Relaxed structures: P6222 NbSi2(0001) on Fd-3m Ge(111)

3 cells of NbSi2(0001) on 4 of Ge(111), with [01-10] along [10-1]; the film is strained by −3.4% and −3.4% in the plane and +1.5% along its normal. The learned potential PET-MAD placed the film on the substrate, for up to three pairs of terminations. DFT then relaxed up to 6 Å on each side of the interface, with the rest of the substrate held and the rest of the film rigid, and the same atoms of each slab alone.

The interface (56 Ge, 4 H, 18 Nb and 36 Si atoms), relaxed in r2SCAN+rVV10:
114
Lattice="8.0016 0 0 -4.0008 6.9296 0 0 0 50.4" pbc="T T F"
H 2.011 1.156 7.444
H 6.012 1.156 7.444
H 0.01 4.621 7.444
H 4.011 4.621 7.444
Ge 2.009 1.157 8.986
Ge 6.01 1.157 8.986
Ge 0.009 4.622 8.986
Ge 4.01 4.622 8.986
Ge 0.008 2.312 9.765
Ge 4.009 2.312 9.765
Ge -1.992 5.776 9.765
Ge 2.008 5.776 9.765
Ge 0.007 2.311 12.21
Ge 4.008 2.311 12.21
Ge -1.993 5.775 12.21
Ge 2.008 5.775 12.21
Ge 0.007 0.001 13.032
Ge 4.008 0.001 13.032
Ge -1.993 3.465 13.032
Ge 2.007 3.465 13.032
Ge 0 0 15.481
Ge 4.001 0 15.481
Ge -2 3.465 15.481
Ge 2 3.465 15.481
Ge 2 1.155 16.298
Ge 6.001 1.155 16.298
Ge 0 4.62 16.298
Ge 4.001 4.62 16.298
Ge 2 1.155 18.748
Ge 6.001 1.155 18.748
Ge 0 4.62 18.748
Ge 4.001 4.62 18.748
Ge 0 2.31 19.564
Ge 4.001 2.31 19.564
Ge -2 5.775 19.564
Ge 2 5.775 19.564
Ge 0 2.31 22.015
Ge 4.001 2.31 22.015
Ge -2 5.775 22.015
Ge 2 5.775 22.015
Ge 0 0 22.831
Ge 4.001 0 22.831
Ge -2 3.465 22.831
Ge 2 3.465 22.831
Ge 5.984 3.433 25.296
Ge 1.997 3.47 25.3
Ge -0.015 6.87 25.263
Ge 4.002 6.922 25.278
Ge 2.018 1.148 26.045
Ge 5.965 1.105 26.053
Ge 4.004 4.623 26.134
Ge -0.03 4.581 26.154
Ge 5.948 1.08 28.477
Ge 2.017 1.24 28.466
Ge 4.041 4.677 28.641
Ge -0.068 4.478 28.66
Ge -0.077 2.145 29.43
Ge 4.031 2.317 29.412
Ge 1.908 5.72 29.44
Ge -1.958 5.944 29.453
Nb 3.957 3.483 31.8
Si -2.738 5.8 31.832
Nb -0.054 5.811 31.812
Si 2.635 5.888 31.837
Nb -0.05 1.234 31.936
Si 2.637 1.238 31.903
Si 5.308 1.178 31.941
Si -1.399 3.522 31.922
Si 1.253 3.458 31.898
Nb 1.939 0.032 34.118
Si 7.329 0.02 34.136
Si 4.572 0.07 34.085
Si 3.321 2.321 34.085
Si 0.589 2.395 34.113
Si -0.668 4.636 34.072
Nb 1.969 4.672 34.107
Si 4.578 4.664 34.104
Nb 5.951 2.35 34.169
Nb 5.951 0.038 36.343
Si 3.311 0.078 36.327
Nb 1.954 2.347 36.329
Si 0.594 4.612 36.319
Nb -2.047 4.656 36.341
Si 3.312 4.703 36.329
Si -3.409 6.913 36.334
Si 4.588 2.3 36.354
Si -0.683 2.395 36.351
Nb -0.047 1.191 38.557
Si 2.675 1.199 38.555
Si 5.234 1.184 38.559
Si -1.326 3.509 38.555
Si 1.233 3.494 38.559
Nb 3.953 3.501 38.557
Si -2.768 5.804 38.559
Nb -0.047 5.811 38.557
Si 2.675 5.819 38.555
Nb 1.953 0.039 40.753
Si 4.597 0.089 40.775
Si 3.31 2.298 40.774
Nb 5.954 2.349 40.753
Si 0.596 2.398 40.775
Si -0.691 4.608 40.774
Nb 1.953 4.659 40.753
Si 4.597 4.708 40.775
Si 3.31 6.918 40.774
Si 0.586 0.047 43.002
Si 3.321 0.036 42.997
Nb 5.957 0.04 42.956
Si -0.68 2.346 42.997
Nb 1.956 2.35 42.956
Si 4.587 2.357 43.002
Nb -2.044 4.66 42.956
Si 0.586 4.667 43.002
Si 3.321 4.656 42.997

The strained slab of P6222 NbSi2(0001) alone (18 Nb and 36 Si atoms), relaxed in r2SCAN+rVV10:
54
Lattice="8.0016 0 0 -4.0008 6.9296 0 0 0 25.6" pbc="T T F"
Si 2.602 1.176 7.219
Si 5.289 1.158 7.22
Si -1.399 3.486 7.219
Si 1.288 3.468 7.219
Si -2.712 5.778 7.219
Si 2.602 5.796 7.219
Nb -0.055 1.167 7.257
Nb 3.946 3.477 7.257
Nb -0.055 5.787 7.257
Si 4.57 0.041 9.446
Si 3.32 2.295 9.446
Si 0.569 2.351 9.446
Si -0.68 4.605 9.446
Si 4.57 4.66 9.446
Si 3.32 6.915 9.446
Nb 1.944 0.013 9.486
Nb 5.945 2.323 9.486
Nb 1.945 4.633 9.486
Nb 5.946 0.013 11.685
Si 3.309 0.058 11.681
Nb 1.945 2.323 11.685
Si 4.582 2.278 11.681
Si -0.692 2.368 11.681
Nb -2.056 4.633 11.685
Si 0.581 4.588 11.681
Si 3.309 4.678 11.681
Si -3.42 6.898 11.681
Nb -0.056 1.168 13.904
Si 2.667 1.176 13.902
Si 5.225 1.161 13.906
Si -1.334 3.486 13.902
Si 1.224 3.471 13.906
Nb 3.945 3.478 13.904
Si -2.776 5.781 13.906
Nb -0.056 5.788 13.904
Si 2.667 5.796 13.902
Nb 1.944 0.016 16.1
Si 4.588 0.065 16.123
Si 3.302 2.275 16.122
Nb 5.945 2.326 16.1
Si 0.587 2.375 16.123
Si -0.699 4.585 16.122
Nb 1.944 4.636 16.1
Si 4.588 4.685 16.123
Si 3.302 6.895 16.122
Si 0.578 0.024 18.349
Si 3.313 0.013 18.344
Nb 5.949 0.017 18.303
Si -0.688 2.323 18.344
Nb 1.948 2.326 18.303
Si 4.579 2.334 18.349
Nb -2.053 4.636 18.303
Si 0.578 4.644 18.349
Si 3.313 4.633 18.344
